Relaxed structures: Rb2LiVCl6

In Rb2LiVCl6, one Rb atom in 8 (site 1 of 2) was replaced by Cs or Tl. All runs used one cell of 40 atoms, in which the atoms and the lattice relaxed.

Rb2LiVCl6 (R-3m), spin-polarized, relaxed in r2SCAN:
{"group": "R-3m", "cell": {"a": 7.041, "c": 34.946}, "sites": [["Cl", "18h", 0.013, 0.5065, 0.7061], ["Cl", "18h", 0.0166, 0.5083, 0.1266], ["Li", "6c", 0, 0, 0.4127], ["Rb", "6c", 0, 0, 0.1258], ["Rb", "6c", 0, 0, 0.2909], ["V", "3a", 0, 0, 0], ["V", "3b", 0, 0, 0.5]]}

Rb2LiVCl6 (R-3m), spin-polarized, relaxed in PBEsol:
{"group": "R-3m", "cell": {"a": 6.944, "c": 34.604}, "sites": [["Cl", "18h", 0.0129, 0.5064, 0.7061], ["Cl", "18h", 0.0157, 0.5079, 0.1267], ["Li", "6c", 0, 0, 0.4131], ["Rb", "6c", 0, 0, 0.1253], ["Rb", "6c", 0, 0, 0.2922], ["V", "3a", 0, 0, 0], ["V", "3b", 0, 0, 0.5]]}

Cs substituting for Rb (site 1 of 2) in Rb2LiVCl6 (R-3m), 1 in 8, spin-polarized, relaxed in r2SCAN:
40
Lattice="-3.5323 6.1181 0 7.0646 0 0 -3.5323 2.0394 -23.3457" pbc="T T T"
V 3.532 2.039 -23.331
Cl -3.532 3.995 -21.956
Cl -5.371 7.179 -21.956
Cl -1.694 7.179 -21.956
Rb 0 4.079 -21.85
Li -3.532 6.118 -20.567
Cl 0 1.933 -18.915
Rb 3.532 2.039 -18.94
Cl -1.858 5.151 -18.915
Cl 1.858 5.151 -18.915
V -3.532 6.118 -17.517
Rb 0 4.079 -16.099
Cl -3.532 4.185 -16.116
Cl -5.207 7.085 -16.116
Cl -1.858 7.085 -16.116
Li -3.532 6.118 -14.47
Rb 3.532 2.039 -13.188
Cl 0 2.124 -13.076
Cl -1.693 5.056 -13.076
Cl 1.693 5.056 -13.076
V 0 4.079 -11.701
Cl -1.702 3.096 -10.336
Cl 1.702 3.096 -10.336
Cl 0 6.044 -10.336
Rb -3.532 6.118 -10.218
Li 3.532 2.039 -8.883
Cs 0 4.079 -7.275
Cl 1.863 1.076 -7.222
Cl 5.202 1.076 -7.222
Cl 3.532 3.967 -7.222
V 3.532 2.039 -5.81
Cl -1.866 3.002 -4.398
Cl 1.866 3.002 -4.398
Rb -3.532 6.118 -4.382
Cl 0 6.233 -4.398
Li 3.532 2.039 -2.754
Rb 0 4.079 -1.468
Cl 1.694 0.978 -1.359
Cl 5.371 0.978 -1.359
Cl 3.532 4.162 -1.359

Cs substituting for Rb (site 1 of 2) in Rb2LiVCl6 (R-3m), 1 in 8, spin-polarized, relaxed in PBEsol:
40
Lattice="-3.483 6.0327 0 6.9659 0 0 -3.483 2.0109 -23.1096" pbc="T T T"
V 3.483 2.011 -23.097
Cl -3.483 3.94 -21.732
Rb 0 4.022 -21.674
Cl -5.295 7.079 -21.732
Cl -1.671 7.079 -21.732
Li -3.483 6.033 -20.347
Rb 3.483 2.011 -18.766
Cl 0 1.911 -18.72
Cl -1.828 5.077 -18.72
Cl 1.828 5.077 -18.72
V -3.483 6.033 -17.339
Cl -3.483 4.122 -15.958
Cl -5.138 6.988 -15.958
Cl -1.828 6.988 -15.958
Rb 0 4.022 -15.909
Li -3.483 6.033 -14.33
Rb 3.483 2.011 -13.004
Cl 0 2.093 -12.945
Cl -1.67 4.986 -12.945
Cl 1.67 4.986 -12.945
V 0 4.022 -11.579
Cl -1.68 3.052 -10.224
Cl 1.68 3.052 -10.224
Rb -3.483 6.033 -10.165
Cl 0 5.961 -10.224
Li 3.483 2.011 -8.786
Cs 0 4.022 -7.217
Cl 1.833 1.058 -7.144
Cl 5.133 1.058 -7.144
Cl 3.483 3.917 -7.144
V 3.483 2.011 -5.754
Cl -1.834 2.963 -4.363
Cl 1.834 2.963 -4.363
Cl 0 6.14 -4.363
Rb -3.483 6.033 -4.322
Li 3.483 2.011 -2.739
Cl 1.671 0.965 -1.351
Cl 5.295 0.965 -1.351
Rb 0 4.022 -1.41
Cl 3.483 4.104 -1.351

Tl substituting for Rb (site 1 of 2) in Rb2LiVCl6 (R-3m), 1 in 8, spin-polarized, relaxed in r2SCAN:
40
Lattice="-3.5154 6.0888 0 7.0308 0 0 -3.5154 2.0296 -23.272" pbc="T T T"
Cl -3.515 3.982 -21.903
Cl -5.34 7.142 -21.903
Cl -1.691 7.142 -21.903
Rb 0 4.059 -21.79
Li -3.515 6.089 -20.501
Cl 0 1.931 -18.853
Rb 3.515 2.03 -18.88
Cl -1.843 5.123 -18.853
Cl 1.843 5.123 -18.853
V -3.515 6.089 -17.451
Cl -3.515 4.158 -16.051
Cl -5.188 7.054 -16.051
Cl -1.843 7.054 -16.051
Rb 0 4.059 -16.022
Li -3.515 6.089 -14.4
Rb 3.515 2.03 -13.113
Cl 0 2.107 -13
Cl -1.691 5.035 -13
Cl 1.691 5.035 -13
V 0 4.059 -11.624
Cl -1.687 3.085 -10.244
Cl 1.687 3.085 -10.244
Cl 0 6.007 -10.244
Rb -3.515 6.089 -10.129
Li 3.515 2.03 -8.87
Cl 1.842 1.064 -7.222
Cl 5.189 1.064 -7.222
Cl 3.515 3.962 -7.222
Tl 0 4.059 -7.231
V 3.515 2.03 -5.827
Cl -1.838 2.998 -4.435
Cl 1.838 2.998 -4.435
Rb -3.515 6.089 -4.41
Cl 0 6.182 -4.435
Li 3.515 2.03 -2.776
Rb 0 4.059 -1.493
Cl 1.691 0.976 -1.386
Cl 5.34 0.976 -1.386
Cl 3.515 4.136 -1.386
V -3.515 6.089 -0.007

Tl substituting for Rb (site 1 of 2) in Rb2LiVCl6 (R-3m), 1 in 8, spin-polarized, relaxed in PBEsol:
40
Lattice="-3.465 6.0015 0 6.9299 0 0 -3.465 2.0005 -23.0321" pbc="T T T"
Cl -3.465 3.926 -21.677
Cl -5.262 7.039 -21.677
Cl -1.668 7.039 -21.677
Rb 0 4.001 -21.615
Li -3.465 6.001 -20.277
Cl 0 1.909 -18.652
Rb 3.465 2 -18.706
Cl -1.811 5.047 -18.652
Cl 1.811 5.047 -18.652
V -3.465 6.001 -17.27
Cl -3.465 4.092 -15.887
Cl -5.119 6.956 -15.887
Cl -1.811 6.956 -15.887
Rb 0 4.001 -15.837
Li -3.465 6.001 -14.263
Rb 3.465 2 -12.927
Cl 0 2.074 -12.862
Cl -1.669 4.964 -12.862
Cl 1.669 4.964 -12.862
V 0 4.001 -11.5
Cl -1.66 3.043 -10.124
Cl 1.66 3.043 -10.124
Cl 0 5.917 -10.124
Rb -3.465 6.001 -10.055
Li 3.465 2 -8.761
Tl 0 4.001 -7.206
Cl 1.81 1.045 -7.145
Cl 5.12 1.045 -7.145
Cl 3.465 3.911 -7.145
V 3.465 2 -5.768
Cl -1.806 2.958 -4.4
Cl 1.806 2.958 -4.4
Rb -3.465 6.001 -4.354
Cl 0 6.086 -4.4
Li 3.465 2 -2.767
Cl 1.668 0.963 -1.378
Cl 5.262 0.963 -1.378
Rb 0 4.001 -1.437
Cl 3.465 4.076 -1.378
V -3.465 6.001 -0.011
